Relaxed crystal structures

La2MgPtO6 (P21/c), relaxed in r2SCAN:
{"group": "P2_1/n", "cell": {"a": 5.59, "b": 5.641, "c": 7.916, "beta": 89.99}, "sites": [["La", "4e", 0.4909, 0.0413, 0.2498], ["Pt", "2a", 0, 0, 0], ["Mg", "2d", 0, 0, 0.5], ["O", "4e", 0.9175, 0.9813, 0.2481], ["O", "4e", 0.2075, 0.287, 0.0446], ["O", "4e", 0.2875, 0.7912, 0.0443]]}

Lu2MgPtO6 (P21/c), relaxed in r2SCAN:
{"group": "P2_1/n", "cell": {"a": 5.24, "b": 5.605, "c": 7.597, "beta": 90.43}, "sites": [["Lu", "4e", 0.476, 0.074, 0.2494], ["Pt", "2a", 0, 0, 0], ["Mg", "2d", 0, 0, 0.5], ["O", "4e", 0.869, 0.9463, 0.2466], ["O", "4e", 0.1833, 0.306, 0.0649], ["O", "4e", 0.3134, 0.8081, 0.0638]]}

Pb2MgWO6 (R3), relaxed in r2SCAN:
{"group": "R3", "cell": {"a": 5.66, "c": 13.83}, "sites": [["Pb", "3a", 0, 0, 0.274], ["Pb", "3a", 0, 0, 0.7693], ["Mg", "3a", 0, 0, 0.0106], ["W", "3a", 0, 0, 0.5084], ["O", "9b", 0.01, 0.4699, 0.2493], ["O", "9b", 0.9779, 0.5303, 0.7547]]}

Pb2MgTeO6 (R3), relaxed in r2SCAN:
{"group": "R3", "cell": {"a": 5.665, "c": 13.847}, "sites": [["Pb", "3a", 0, 0, 0.268], ["Pb", "3a", 0, 0, 0.7673], ["Mg", "3a", 0, 0, 0.0101], ["Te", "3a", 0, 0, 0.5068], ["O", "9b", 0.0095, 0.4738, 0.2505], ["O", "9b", 0.9801, 0.5232, 0.7565]]}

Bi2MgPtO6 (P21/c), relaxed in r2SCAN:
{"group": "P2_1/n", "cell": {"a": 5.54, "b": 5.759, "c": 7.888, "beta": 91.64}, "sites": [["Bi", "4e", 0.4949, 0.0657, 0.2281], ["Pt", "2a", 0, 0, 0], ["Mg", "2d", 0, 0, 0.5], ["O", "4e", 0.9069, 0.9612, 0.2437], ["O", "4e", 0.2167, 0.2741, 0.0614], ["O", "4e", 0.314, 0.8194, 0.0215]]}

Pb2MgWO6 (C2/m), relaxed in r2SCAN:
{"group": "C2/m", "cell": {"a": 9.733, "b": 5.635, "c": 5.678, "beta": 125.45}, "sites": [["Pb", "4i", 0.2493, 0, 0.7415], ["Mg", "2a", 0, 0, 0], ["W", "2d", 0, 0.5, 0.5], ["O", "4i", 0.261, 0, 0.2086], ["O", "8j", 0.0293, 0.2588, 0.2913]]}

Pb2MgWO6 (Pnnm), relaxed in r2SCAN:
{"group": "Pnnm", "cell": {"a": 5.662, "b": 7.987, "c": 5.627}, "sites": [["Pb", "4g", 0.5288, 0.2533, 0], ["W", "2a", 0, 0, 0], ["Mg", "2c", 0, 0.5, 0], ["O", "4g", 0.9875, 0.2408, 0], ["O", "8h", 0.2392, 0.0032, 0.2418]]}

MgZnPt2O6 (R3), relaxed in r2SCAN:
{"group": "R3", "cell": {"a": 5.211, "c": 13.799}, "sites": [["Pt", "3a", 0, 0, 0.161], ["Pt", "3a", 0, 0, 0.8439], ["Mg", "3a", 0, 0, 0.3632], ["Zn", "3a", 0, 0, 0.6331], ["O", "9b", 0.3107, 0.0132, 0.2513], ["O", "9b", 0.6894, 0.9918, 0.7561]]}

MgCdPt2O6 (R3), relaxed in r2SCAN:
{"group": "R3", "cell": {"a": 5.317, "c": 14.137}, "sites": [["Pt", "3a", 0, 0, 0.161], ["Pt", "3a", 0, 0, 0.8421], ["Mg", "3a", 0, 0, 0.3644], ["Cd", "3a", 0, 0, 0.6316], ["O", "9b", 0.3128, 0.0426, 0.2491], ["O", "9b", 0.687, 1.0031, 0.7605]]}
